Relaxed structures from a DFT study of Mo(HF)(NH)F4 adsorbed on Mo/N-terminated β-Mo2N(001)

They can include metastable forms and reference structures, such as a clean host or a free molecule. Learned potentials proposed many of the starting structures, and made any amorphous part.

A slab (F5H2Mo73N37), relaxed in rev-vdW-DF2 with the first 72 atoms held:
117
Lattice="12.0037 0 0 -3.0009 9.0027 0 0 0 27.5" pbc="T T F"
Mo 1.511 1.5 6
Mo 7.512 1.5 6
Mo -1.49 4.501 6
Mo 4.511 4.501 6
Mo 1.51 7.502 6
Mo 7.512 7.502 6
N 0.01 0 6.094
N 6.012 0 6.094
N 3.011 3.001 6.094
N 9.013 3.001 6.094
N 0.01 6.002 6.094
N 6.012 6.002 6.094
Mo 4.511 1.5 6.189
Mo 10.513 1.5 6.189
Mo 1.511 4.501 6.189
Mo 7.512 4.501 6.189
Mo -1.49 7.502 6.189
Mo 4.511 7.502 6.189
Mo 3.011 0 7.997
Mo 9.013 0 7.997
Mo 0.01 3.001 7.997
Mo 6.012 3.001 7.997
Mo 3.011 6.002 7.997
Mo 9.013 6.002 7.997
N 1.511 1.5 8.091
N 7.512 1.5 8.091
N -1.49 4.501 8.091
N 4.511 4.501 8.091
N 1.51 7.502 8.091
N 7.512 7.502 8.091
Mo 0.01 0 8.185
Mo 6.012 0 8.185
Mo 3.011 3.001 8.185
Mo 9.013 3.001 8.185
Mo 0.01 6.002 8.185
Mo 6.012 6.002 8.185
Mo 4.511 1.5 9.993
Mo 10.513 1.5 9.993
Mo 1.511 4.501 9.993
Mo 7.512 4.501 9.993
Mo -1.49 7.502 9.993
Mo 4.511 7.502 9.993
N 3.011 0 10.088
N 9.013 0 10.088
N 0.01 3.001 10.088
N 6.012 3.001 10.088
N 3.011 6.002 10.088
N 9.013 6.002 10.088
Mo 1.511 1.5 10.182
Mo 7.512 1.5 10.182
Mo -1.49 4.501 10.182
Mo 4.511 4.501 10.182
Mo 1.51 7.502 10.182
Mo 7.512 7.502 10.182
Mo 0.01 0 11.99
Mo 6.012 0 11.99
Mo 3.011 3.001 11.99
Mo 9.013 3.001 11.99
Mo 0.01 6.002 11.99
Mo 6.012 6.002 11.99
N 4.511 1.5 12.084
N 10.513 1.5 12.084
N 1.511 4.501 12.084
N 7.512 4.501 12.084
N -1.49 7.502 12.084
N 4.511 7.502 12.084
Mo 3.011 0 12.178
Mo 9.013 0 12.178
Mo 0.01 3.001 12.178
Mo 6.012 3.001 12.178
Mo 3.011 6.002 12.178
Mo 9.013 6.002 12.178
N 6.017 6.006 14.027
N 3.022 8.993 14.032
N 11.994 0.001 14.054
Mo 1.496 1.508 14.11
Mo 7.558 1.469 14.091
N 3.018 3.005 14.149
N 9.012 3.008 14.053
Mo 4.513 4.492 14.053
N 0 6.013 14.059
Mo 4.451 1.463 14.204
Mo 10.502 4.493 14.184
Mo 7.583 4.589 14.237
Mo 1.493 7.526 14.15
Mo 7.506 7.495 14.162
Mo 10.5 1.521 14.279
Mo 1.502 4.495 14.258
Mo -1.486 7.517 14.265
Mo 4.532 7.512 14.263
Mo -0.012 8.983 15.944
Mo 0.008 0.041 16.044
Mo 5.99 0.021 16.011
Mo 9.022 0.024 15.968
Mo 5.947 2.924 15.966
Mo 0.03 3.02 15.967
Mo 0.034 5.997 16.043
Mo 2.982 6.01 15.96
Mo 9.053 6.034 15.967
Mo 8.948 3.086 16.097
N 4.587 4.692 16.14
Mo 6.157 6.085 16.07
N 7.544 1.484 16.243
N 1.507 1.504 16.264
Mo 3.103 2.852 16.262
N -1.477 4.518 16.342
N 1.483 7.534 16.323
N 7.6 7.576 16.349
N 4.748 2.123 17.441
Mo 4.613 4.059 18.07
F 3.257 5.689 18.067
F 5.954 5.71 18.12
H 4.776 1.394 18.171
F 2.765 3.192 18.406
F 8.443 3.321 18.359
H 7.501 3.376 18.702
F 6.133 3.43 19.248

A slab (F5H2Mo73N37), relaxed in rev-vdW-DF2 with the first 72 atoms held:
117
Lattice="12.0037 0 0 -3.0009 9.0027 0 0 0 27.5" pbc="T T F"
Mo 1.511 1.5 6
Mo 7.512 1.5 6
Mo -1.49 4.501 6
Mo 4.511 4.501 6
Mo 1.51 7.502 6
Mo 7.512 7.502 6
N 0.01 0 6.094
N 6.012 0 6.094
N 3.011 3.001 6.094
N 9.013 3.001 6.094
N 0.01 6.002 6.094
N 6.012 6.002 6.094
Mo 4.511 1.5 6.189
Mo 10.513 1.5 6.189
Mo 1.511 4.501 6.189
Mo 7.512 4.501 6.189
Mo -1.49 7.502 6.189
Mo 4.511 7.502 6.189
Mo 3.011 0 7.997
Mo 9.013 0 7.997
Mo 0.01 3.001 7.997
Mo 6.012 3.001 7.997
Mo 3.011 6.002 7.997
Mo 9.013 6.002 7.997
N 1.511 1.5 8.091
N 7.512 1.5 8.091
N -1.49 4.501 8.091
N 4.511 4.501 8.091
N 1.51 7.502 8.091
N 7.512 7.502 8.091
Mo 0.01 0 8.185
Mo 6.012 0 8.185
Mo 3.011 3.001 8.185
Mo 9.013 3.001 8.185
Mo 0.01 6.002 8.185
Mo 6.012 6.002 8.185
Mo 4.511 1.5 9.993
Mo 10.513 1.5 9.993
Mo 1.511 4.501 9.993
Mo 7.512 4.501 9.993
Mo -1.49 7.502 9.993
Mo 4.511 7.502 9.993
N 3.011 0 10.088
N 9.013 0 10.088
N 0.01 3.001 10.088
N 6.012 3.001 10.088
N 3.011 6.002 10.088
N 9.013 6.002 10.088
Mo 1.511 1.5 10.182
Mo 7.512 1.5 10.182
Mo -1.49 4.501 10.182
Mo 4.511 4.501 10.182
Mo 1.51 7.502 10.182
Mo 7.512 7.502 10.182
Mo 0.01 0 11.99
Mo 6.012 0 11.99
Mo 3.011 3.001 11.99
Mo 9.013 3.001 11.99
Mo 0.01 6.002 11.99
Mo 6.012 6.002 11.99
N 4.511 1.5 12.084
N 10.513 1.5 12.084
N 1.511 4.501 12.084
N 7.512 4.501 12.084
N -1.49 7.502 12.084
N 4.511 7.502 12.084
Mo 3.011 0 12.178
Mo 9.013 0 12.178
Mo 0.01 3.001 12.178
Mo 6.012 3.001 12.178
Mo 3.011 6.002 12.178
Mo 9.013 6.002 12.178
N 6.003 0.012 14.029
N 5.996 6.018 14.043
Mo 7.502 1.499 14.107
N 3.01 3.004 14.064
N 9.005 2.997 14.091
Mo 4.496 4.518 14.14
N 0.015 6.001 14.07
Mo 7.527 7.483 14.142
N -2.982 8.995 14.052
Mo 4.456 1.436 14.248
Mo 1.522 1.494 14.167
Mo -1.482 4.46 14.168
Mo 7.515 4.523 14.231
Mo 1.527 7.516 14.163
Mo 10.525 1.507 14.252
Mo 1.509 4.503 14.271
Mo -1.484 7.505 14.265
Mo 4.485 7.508 14.271
Mo -0.001 0.027 16.037
Mo 0.015 2.989 15.983
Mo 3.002 5.981 15.982
Mo 5.978 6.01 16.026
Mo 9.029 6.028 15.954
Mo -0.004 8.993 15.98
Mo 6.074 8.999 15.961
Mo 3.023 2.981 16.056
Mo 6.098 3.076 16.087
Mo 8.957 3.175 16.146
Mo -0.012 5.98 16.06
Mo 2.891 8.948 16.086
N 7.497 1.417 16.216
N 1.517 1.49 16.349
N 4.483 4.514 16.328
N 1.448 7.447 16.344
N 7.546 7.463 16.305
N -1.452 4.502 16.368
N 7.486 3.646 17.559
F 9.001 0.258 18.033
F 6.145 0.227 18.125
Mo 7.587 1.793 18.273
H 7.445 4.401 18.254
F 8.971 2.498 19.377
F 6.267 2.478 19.552
F 7.401 0.488 20.481
H 6.751 1.18 20.594

A slab (F5H2Mo73N37), relaxed in rev-vdW-DF2 with the first 72 atoms held:
117
Lattice="12.0037 0 0 -3.0009 9.0027 0 0 0 27.5" pbc="T T F"
Mo 1.511 1.5 6
Mo 7.512 1.5 6
Mo -1.49 4.501 6
Mo 4.511 4.501 6
Mo 1.51 7.502 6
Mo 7.512 7.502 6
N 0.01 0 6.094
N 6.012 0 6.094
N 3.011 3.001 6.094
N 9.013 3.001 6.094
N 0.01 6.002 6.094
N 6.012 6.002 6.094
Mo 4.511 1.5 6.189
Mo 10.513 1.5 6.189
Mo 1.511 4.501 6.189
Mo 7.512 4.501 6.189
Mo -1.49 7.502 6.189
Mo 4.511 7.502 6.189
Mo 3.011 0 7.997
Mo 9.013 0 7.997
Mo 0.01 3.001 7.997
Mo 6.012 3.001 7.997
Mo 3.011 6.002 7.997
Mo 9.013 6.002 7.997
N 1.511 1.5 8.091
N 7.512 1.5 8.091
N -1.49 4.501 8.091
N 4.511 4.501 8.091
N 1.51 7.502 8.091
N 7.512 7.502 8.091
Mo 0.01 0 8.185
Mo 6.012 0 8.185
Mo 3.011 3.001 8.185
Mo 9.013 3.001 8.185
Mo 0.01 6.002 8.185
Mo 6.012 6.002 8.185
Mo 4.511 1.5 9.993
Mo 10.513 1.5 9.993
Mo 1.511 4.501 9.993
Mo 7.512 4.501 9.993
Mo -1.49 7.502 9.993
Mo 4.511 7.502 9.993
N 3.011 0 10.088
N 9.013 0 10.088
N 0.01 3.001 10.088
N 6.012 3.001 10.088
N 3.011 6.002 10.088
N 9.013 6.002 10.088
Mo 1.511 1.5 10.182
Mo 7.512 1.5 10.182
Mo -1.49 4.501 10.182
Mo 4.511 4.501 10.182
Mo 1.51 7.502 10.182
Mo 7.512 7.502 10.182
Mo 0.01 0 11.99
Mo 6.012 0 11.99
Mo 3.011 3.001 11.99
Mo 9.013 3.001 11.99
Mo 0.01 6.002 11.99
Mo 6.012 6.002 11.99
N 4.511 1.5 12.084
N 10.513 1.5 12.084
N 1.511 4.501 12.084
N 7.512 4.501 12.084
N -1.49 7.502 12.084
N 4.511 7.502 12.084
Mo 3.011 0 12.178
Mo 9.013 0 12.178
Mo 0.01 3.001 12.178
Mo 6.012 3.001 12.178
Mo 3.011 6.002 12.178
Mo 9.013 6.002 12.178
Mo 4.523 4.504 13.94
N 3.023 8.993 14.049
N 0.019 0.013 14.052
N 3.02 2.999 14.056
N 9.014 3.002 14.061
N 0.014 6 14.057
N 5.997 5.999 14.067
Mo 1.501 7.51 14.127
Mo 7.515 7.51 14.065
Mo 1.519 1.532 14.177
Mo 7.551 1.458 14.161
Mo -1.483 4.492 14.171
Mo 1.456 4.465 14.238
Mo 4.497 1.484 14.266
Mo 10.503 1.505 14.267
Mo 7.494 4.524 14.274
Mo -1.466 7.528 14.258
Mo 4.58 7.539 14.26
Mo 6.04 2.958 15.937
Mo 9.033 6.016 15.943
Mo 0.029 0.003 16.042
Mo 3.006 0.023 15.986
Mo 9.03 0.011 15.97
Mo -0.041 3.015 15.978
Mo 8.963 3.028 16.047
N 4.49 4.43 15.996
Mo -0.018 6.021 16.049
Mo 3 8.957 16.037
Mo 2.822 3.004 16.11
Mo 6.033 6.074 16.184
N 7.557 7.521 16.215
N 7.534 1.446 16.329
Mo 2.988 5.959 16.256
N 1.443 7.54 16.29
N 1.434 1.475 16.37
N 10.488 4.501 16.35
N 2.638 4.264 17.686
F 5.693 3.236 18.035
Mo 4.549 4.964 18.005
F 3.383 6.655 18.243
F 6.203 6.2 18.277
H 1.978 4.342 18.476
F 4.399 4.865 19.963
H 2.894 4.716 20.432
F 1.938 4.582 20.46

A slab (F5H2Mo73N37), relaxed in rev-vdW-DF2 with the first 72 atoms held:
117
Lattice="12.0037 0 0 -3.0009 9.0027 0 0 0 27.5" pbc="T T F"
Mo 1.511 1.5 6
Mo 7.512 1.5 6
Mo -1.49 4.501 6
Mo 4.511 4.501 6
Mo 1.51 7.502 6
Mo 7.512 7.502 6
N 0.01 0 6.094
N 6.012 0 6.094
N 3.011 3.001 6.094
N 9.013 3.001 6.094
N 0.01 6.002 6.094
N 6.012 6.002 6.094
Mo 4.511 1.5 6.189
Mo 10.513 1.5 6.189
Mo 1.511 4.501 6.189
Mo 7.512 4.501 6.189
Mo -1.49 7.502 6.189
Mo 4.511 7.502 6.189
Mo 3.011 0 7.997
Mo 9.013 0 7.997
Mo 0.01 3.001 7.997
Mo 6.012 3.001 7.997
Mo 3.011 6.002 7.997
Mo 9.013 6.002 7.997
N 1.511 1.5 8.091
N 7.512 1.5 8.091
N -1.49 4.501 8.091
N 4.511 4.501 8.091
N 1.51 7.502 8.091
N 7.512 7.502 8.091
Mo 0.01 0 8.185
Mo 6.012 0 8.185
Mo 3.011 3.001 8.185
Mo 9.013 3.001 8.185
Mo 0.01 6.002 8.185
Mo 6.012 6.002 8.185
Mo 4.511 1.5 9.993
Mo 10.513 1.5 9.993
Mo 1.511 4.501 9.993
Mo 7.512 4.501 9.993
Mo -1.49 7.502 9.993
Mo 4.511 7.502 9.993
N 3.011 0 10.088
N 9.013 0 10.088
N 0.01 3.001 10.088
N 6.012 3.001 10.088
N 3.011 6.002 10.088
N 9.013 6.002 10.088
Mo 1.511 1.5 10.182
Mo 7.512 1.5 10.182
Mo -1.49 4.501 10.182
Mo 4.511 4.501 10.182
Mo 1.51 7.502 10.182
Mo 7.512 7.502 10.182
Mo 0.01 0 11.99
Mo 6.012 0 11.99
Mo 3.011 3.001 11.99
Mo 9.013 3.001 11.99
Mo 0.01 6.002 11.99
Mo 6.012 6.002 11.99
N 4.511 1.5 12.084
N 10.513 1.5 12.084
N 1.511 4.501 12.084
N 7.512 4.501 12.084
N -1.49 7.502 12.084
N 4.511 7.502 12.084
Mo 3.011 0 12.178
Mo 9.013 0 12.178
Mo 0.01 3.001 12.178
Mo 6.012 3.001 12.178
Mo 3.011 6.002 12.178
Mo 9.013 6.002 12.178
Mo 7.508 1.492 13.936
N 6.005 0.003 14.042
N 3.007 3.006 14.049
Mo -1.495 4.506 14.048
N 0.034 6.008 14.039
N -2.99 8.994 14.042
Mo 1.494 1.486 14.117
N 6.005 6.015 14.056
Mo 7.567 7.484 14.133
Mo 4.492 1.492 14.239
Mo 10.503 1.531 14.245
N 9.003 2.999 14.195
Mo 1.542 4.521 14.249
Mo 4.488 4.526 14.159
Mo 1.531 7.499 14.169
Mo 7.567 4.519 14.264
Mo -1.5 7.471 14.254
Mo 4.476 7.473 14.251
Mo 5.984 3.025 15.912
Mo 3.023 0.019 15.951
N 7.363 1.53 15.956
Mo 0.022 2.989 15.97
Mo 3.083 3.003 16.037
Mo 0.02 6.022 16.024
Mo 3.025 6.016 15.971
Mo 6.013 5.973 16.041
Mo 9.019 5.957 15.968
Mo 2.932 8.947 16.041
Mo 11.925 0.042 16.114
Mo 9.024 0.108 16.059
N 10.505 4.492 16.146
N 1.573 1.489 16.215
N 7.498 7.453 16.27
Mo 9.107 2.77 16.445
N 4.497 4.534 16.357
N 1.481 7.468 16.371
N 8.842 1.196 17.794
F 0.093 2.976 18.044
Mo 10.716 1.488 18.219
F -2.916 8.98 18.19
F 9.658 3.327 18.422
H 8.111 1.176 18.519
F 10.084 0.286 19.742
F -0.285 1.81 20.42
H 11.092 1.055 20.53

A slab (F5H2Mo73N37, net moment 0.8 μB), relaxed in rev-vdW-DF2 with the first 72 atoms held:
117
Lattice="12.0037 0 0 -3.0009 9.0027 0 0 0 27.5" pbc="T T F"
Mo 1.511 1.5 6
Mo 7.512 1.5 6
Mo -1.49 4.501 6
Mo 4.511 4.501 6
Mo 1.51 7.502 6
Mo 7.512 7.502 6
N 0.01 0 6.094
N 6.012 0 6.094
N 3.011 3.001 6.094
N 9.013 3.001 6.094
N 0.01 6.002 6.094
N 6.012 6.002 6.094
Mo 4.511 1.5 6.189
Mo 10.513 1.5 6.189
Mo 1.511 4.501 6.189
Mo 7.512 4.501 6.189
Mo -1.49 7.502 6.189
Mo 4.511 7.502 6.189
Mo 3.011 0 7.997
Mo 9.013 0 7.997
Mo 0.01 3.001 7.997
Mo 6.012 3.001 7.997
Mo 3.011 6.002 7.997
Mo 9.013 6.002 7.997
N 1.511 1.5 8.091
N 7.512 1.5 8.091
N -1.49 4.501 8.091
N 4.511 4.501 8.091
N 1.51 7.502 8.091
N 7.512 7.502 8.091
Mo 0.01 0 8.185
Mo 6.012 0 8.185
Mo 3.011 3.001 8.185
Mo 9.013 3.001 8.185
Mo 0.01 6.002 8.185
Mo 6.012 6.002 8.185
Mo 4.511 1.5 9.993
Mo 10.513 1.5 9.993
Mo 1.511 4.501 9.993
Mo 7.512 4.501 9.993
Mo -1.49 7.502 9.993
Mo 4.511 7.502 9.993
N 3.011 0 10.088
N 9.013 0 10.088
N 0.01 3.001 10.088
N 6.012 3.001 10.088
N 3.011 6.002 10.088
N 9.013 6.002 10.088
Mo 1.511 1.5 10.182
Mo 7.512 1.5 10.182
Mo -1.49 4.501 10.182
Mo 4.511 4.501 10.182
Mo 1.51 7.502 10.182
Mo 7.512 7.502 10.182
Mo 0.01 0 11.99
Mo 6.012 0 11.99
Mo 3.011 3.001 11.99
Mo 9.013 3.001 11.99
Mo 0.01 6.002 11.99
Mo 6.012 6.002 11.99
N 4.511 1.5 12.084
N 10.513 1.5 12.084
N 1.511 4.501 12.084
N 7.512 4.501 12.084
N -1.49 7.502 12.084
N 4.511 7.502 12.084
Mo 3.011 0 12.178
Mo 9.013 0 12.178
Mo 0.01 3.001 12.178
Mo 6.012 3.001 12.178
Mo 3.011 6.002 12.178
Mo 9.013 6.002 12.178
N 3.018 2.998 14.045
N 9.019 3.005 14.029
Mo 10.486 4.532 13.981
N -2.988 8.996 14.042
N 6.014 -0.001 14.076
Mo 1.524 1.471 14.102
N 0.011 6.004 14.062
N 6.012 6.003 14.064
Mo 10.451 1.448 14.247
Mo 7.528 1.523 14.178
Mo 4.506 4.514 14.164
Mo 1.59 4.565 14.213
Mo 1.481 7.481 14.197
Mo 7.505 7.538 14.17
Mo 4.501 1.475 14.262
Mo 7.539 4.494 14.266
Mo -1.491 7.514 14.276
Mo 4.514 7.499 14.271
Mo 8.999 6.028 15.941
Mo 3.057 2.982 16.035
Mo 6.012 2.993 15.971
Mo 0.053 3.07 16.032
N 10.408 4.551 16.044
Mo 3.055 6.012 15.974
Mo 0.012 8.992 15.992
Mo 5.965 8.971 15.973
Mo 11.958 0.067 16.105
Mo 9.017 2.906 16.097
Mo 0.116 5.889 16.133
Mo 6.056 5.954 16.054
Mo 2.978 8.983 16.066
N 1.557 1.483 16.223
N 7.462 1.464 16.34
N 4.526 4.501 16.341
N 7.479 7.529 16.321
N 1.523 7.477 16.377
N 0.434 4.431 17.652
F 11.569 0.74 18.07
F 9.434 2.86 18.127
H 1.373 4.472 18.085
Mo -0.484 2.821 18.508
F 1.227 2.489 19.264
F -1.087 4.16 19.828
F 10.522 1.883 20.477
H 10.465 2.837 20.656
